Relaxed structures: I4/mmm In(110) on Pnma Cr3C(001)

6 cells of In(110) on 2 of Cr3C(001), with [1-11] along [010]; the film is strained by +4.1% and −1.4% in the plane and −2.3% along its normal. The learned potential PET-MAD placed the film on the substrate, for up to three pairs of terminations. DFT then relaxed up to 6 Å on each side of the interface, with the rest of the substrate held and the rest of the film rigid, and the same atoms of each slab alone.

The strained slab of I4/mmm In(110) alone (In30), relaxed in r2SCAN+rVV10:
30
Lattice="0 6.5582 0 -10.374 0 0 0 0 22.4" pbc="T T F"
In -10.008 2.877 6.575
In -6.562 2.876 6.572
In -3.089 2.87 6.576
In -3.107 6.145 6.576
In -9.995 6.154 6.569
In -6.55 6.153 6.579
In -1.364 1.246 8.882
In -8.282 1.26 8.89
In -4.822 1.25 8.886
In -8.27 4.538 8.891
In -4.812 4.522 8.89
In -1.348 4.532 8.885
In -9.998 2.945 11.216
In -6.54 2.945 11.216
In -3.082 2.945 11.216
In -9.998 6.224 11.216
In -6.54 6.224 11.216
In -3.082 6.224 11.216
In -8.268 1.3 13.498
In -4.81 1.3 13.498
In -1.352 1.3 13.498
In -8.268 4.58 13.498
In -4.81 4.58 13.498
In -1.352 4.58 13.498
In -9.997 2.944 15.78
In -6.539 2.944 15.78
In -3.081 2.944 15.78
In -9.997 6.223 15.78
In -6.539 6.223 15.78
In -3.081 6.223 15.78

The interface (C24Cr72In30), relaxed in r2SCAN+rVV10:
126
Lattice="0 6.5582 0 -10.374 0 0 0 0 38.4" pbc="T T F"
C -8.258 1.64 7.602
C -3.071 1.64 7.602
Cr -5.44 4.919 7.553
Cr -0.253 4.919 7.553
Cr -6.879 0.288 7.659
Cr -1.692 0.288 7.659
Cr -6.874 2.986 7.656
Cr -1.687 2.986 7.656
Cr -9.439 0.319 8.33
Cr -4.252 0.319 8.33
Cr -9.437 2.961 8.329
Cr -4.25 2.961 8.329
Cr -7.894 4.918 8.304
Cr -2.707 4.918 8.304
C -5.769 1.641 8.716
C -0.582 1.641 8.716
C -9.695 4.918 9.313
C -4.508 4.918 9.313
Cr -7.613 1.644 9.691
Cr -2.426 1.644 9.691
Cr -6.126 3.663 9.735
Cr -0.939 3.663 9.735
Cr -6.128 6.178 9.735
Cr -0.941 6.178 9.735
Cr -10.218 1.641 10.574
Cr -5.031 1.641 10.574
Cr -8.708 3.673 10.575
Cr -3.521 3.673 10.575
Cr -8.707 6.168 10.57
Cr -3.52 6.168 10.57
C -7.114 4.92 11.01
C -1.927 4.92 11.01
C -8.434 1.641 11.569
C -3.247 1.641 11.569
Cr -6.865 0.384 11.969
Cr -1.678 0.384 11.969
Cr -6.866 2.897 11.97
Cr -1.679 2.897 11.97
Cr -5.335 4.921 12
Cr -0.148 4.921 12
Cr -9.47 0.363 12.815
Cr -4.283 0.363 12.815
Cr -9.47 2.916 12.815
Cr -4.283 2.916 12.815
Cr -7.91 4.919 12.84
Cr -2.723 4.919 12.84
C -5.841 1.64 13.211
C -0.654 1.64 13.211
C -9.72 4.919 13.847
C -4.533 4.919 13.847
Cr -7.651 1.64 14.218
Cr -2.464 1.64 14.218
Cr -6.091 3.642 14.243
Cr -0.904 3.642 14.243
Cr -6.091 6.195 14.243
Cr -0.904 6.195 14.243
Cr -3.491 6.186 15.047
Cr -10.247 1.639 15.081
Cr -5.048 1.641 15.075
Cr -8.685 3.65 15.059
Cr -3.493 3.653 15.053
Cr -8.687 6.186 15.061
C -7.142 4.918 15.465
C -1.941 4.918 15.468
C -8.442 1.642 16.05
C -3.226 1.637 16.093
Cr -5.333 4.921 16.42
Cr -0.129 4.916 16.448
Cr -6.868 0.385 16.492
Cr -1.644 0.35 16.456
Cr -6.867 2.897 16.495
Cr -1.645 2.925 16.452
Cr -4.292 0.345 17.249
Cr -4.295 2.93 17.242
Cr -9.425 0.375 17.304
Cr -9.432 2.908 17.299
Cr -7.948 4.92 17.345
Cr -2.78 4.927 17.322
C -5.866 1.637 17.744
C -0.639 1.637 17.678
C -9.809 4.91 18.307
C -4.633 4.923 18.292
Cr -2.576 1.647 18.452
Cr -6.157 3.617 18.671
Cr -0.969 3.588 18.7
Cr -6.154 6.221 18.666
Cr -0.958 6.21 18.675
Cr -7.71 1.635 18.75
Cr -3.536 3.643 19.444
C -7.305 4.912 19.421
C -2.132 4.924 19.381
Cr -4.888 1.647 19.476
Cr -10.22 1.652 19.496
Cr -8.718 3.622 19.484
Cr -8.679 6.216 19.506
Cr -3.54 6.224 19.466
In -2.361 1.839 21.141
In -0.281 6.211 21.415
In -5.777 0.018 21.465
In -5.596 3.245 21.541
In -8.488 1.833 21.595
In -2.949 4.878 21.916
In -8.153 4.75 22.179
In -0.809 1.554 23.71
In -4.004 0.683 23.836
In -0.542 4.538 23.818
In -7.691 0.537 24.134
In -4.431 3.819 24.251
In -9.481 2.135 26.243
In -6.023 2.135 26.243
In -2.565 2.135 26.243
In -9.481 5.414 26.243
In -6.023 5.414 26.243
In -2.565 5.414 26.243
In -7.751 0.49 28.525
In -4.293 0.49 28.525
In -0.835 0.49 28.525
In -7.751 3.769 28.525
In -4.293 3.769 28.525
In -0.835 3.769 28.525
In -9.48 2.133 30.807
In -6.022 2.133 30.807
In -2.564 2.133 30.807
In -9.48 5.412 30.807
In -6.022 5.412 30.807
In -2.564 5.412 30.807

The interface (C24Cr72In30), relaxed in r2SCAN+rVV10:
126
Lattice="0 6.5582 0 -10.374 0 0 0 0 38.4" pbc="T T F"
Cr -5.427 4.915 7.493
Cr -0.24 4.915 7.493
Cr -7.024 0.307 7.628
Cr -1.837 0.307 7.628
Cr -7.001 3 7.615
Cr -1.814 3 7.615
Cr -7.908 4.921 8.199
Cr -2.721 4.921 8.199
Cr -9.389 0.366 8.312
Cr -4.202 0.366 8.312
Cr -9.376 2.911 8.307
Cr -4.189 2.911 8.307
C -5.809 1.646 8.649
C -0.622 1.646 8.649
C -9.692 4.917 9.231
C -4.505 4.917 9.231
Cr -6.108 3.642 9.623
Cr -0.921 3.642 9.623
Cr -6.111 6.196 9.621
Cr -0.924 6.196 9.621
Cr -7.614 1.641 9.675
Cr -2.427 1.641 9.675
Cr -10.228 1.639 10.534
Cr -5.041 1.639 10.534
Cr -8.701 3.676 10.501
Cr -3.514 3.676 10.501
Cr -8.702 6.162 10.499
Cr -3.515 6.162 10.499
C -7.095 4.919 10.918
C -1.908 4.919 10.918
C -8.435 1.641 11.527
C -3.248 1.641 11.527
Cr -6.86 0.372 11.909
Cr -1.673 0.372 11.909
Cr -6.861 2.909 11.91
Cr -1.674 2.909 11.91
Cr -5.335 4.921 11.922
Cr -0.148 4.921 11.922
Cr -9.47 0.363 12.746
Cr -4.283 0.363 12.746
Cr -9.47 2.916 12.746
Cr -4.283 2.916 12.746
Cr -7.91 4.919 12.771
Cr -2.723 4.919 12.771
C -5.841 1.64 13.142
C -0.654 1.64 13.142
C -9.72 4.919 13.778
C -4.533 4.919 13.778
Cr -7.651 1.64 14.149
Cr -2.464 1.64 14.149
Cr -6.091 3.642 14.175
Cr -0.904 3.642 14.175
Cr -6.091 6.195 14.175
Cr -0.904 6.195 14.175
Cr -10.235 1.638 15.009
Cr -5.048 1.641 15.007
Cr -8.682 3.655 14.988
Cr -3.502 3.656 14.988
Cr -8.682 6.184 14.987
Cr -3.504 6.184 14.992
C -7.128 4.918 15.412
C -1.947 4.921 15.409
C -8.421 1.637 16.018
C -3.245 1.643 16.021
Cr -6.85 0.357 16.383
Cr -1.684 0.36 16.373
Cr -6.856 2.918 16.384
Cr -1.677 2.926 16.363
Cr -5.326 4.931 16.403
Cr -0.139 4.918 16.391
Cr -9.452 0.347 17.202
Cr -4.269 0.353 17.227
Cr -9.455 2.934 17.199
Cr -4.274 2.937 17.207
Cr -7.958 4.929 17.285
Cr -2.773 4.914 17.286
C -0.667 1.647 17.528
C -5.845 1.638 17.584
C -9.791 4.902 18.286
C -4.605 4.949 18.298
Cr -7.718 1.631 18.499
Cr -2.53 1.658 18.503
Cr -6.139 3.63 18.59
Cr -0.949 3.616 18.595
Cr -6.14 6.236 18.643
Cr -0.954 6.214 18.577
C -7.329 4.91 19.329
C -2.127 4.93 19.327
Cr -10.276 1.62 19.359
Cr -5.094 1.661 19.426
Cr -8.684 3.558 19.465
Cr -3.518 3.635 19.488
Cr -8.733 6.204 19.49
Cr -3.475 6.282 19.464
C -8.629 1.635 20.211
C -3.342 1.68 20.238
In -6.87 0.646 21.311
In -1.364 2.856 21.268
In -5.865 3.637 21.334
In -0.768 6.472 21.343
In -8.739 4.694 22.02
In -3.272 4.847 22.144
In -4.03 0.973 22.305
In -10.353 2.76 23.947
In -7.141 2.833 23.979
In -0.16 6.119 24.209
In -6.98 6.167 24.162
In -3.613 2.962 24.351
In -8.782 1.266 26.321
In -5.324 1.266 26.321
In -1.866 1.266 26.321
In -8.782 4.545 26.321
In -5.324 4.545 26.321
In -1.866 4.545 26.321
In -7.052 2.901 28.602
In -3.594 2.901 28.602
In -0.136 2.901 28.602
In -7.052 6.18 28.602
In -3.594 6.18 28.602
In -0.136 6.18 28.602
In -8.781 1.265 30.885
In -5.323 1.265 30.885
In -1.865 1.265 30.885
In -8.781 4.544 30.885
In -5.323 4.544 30.885
In -1.865 4.544 30.885
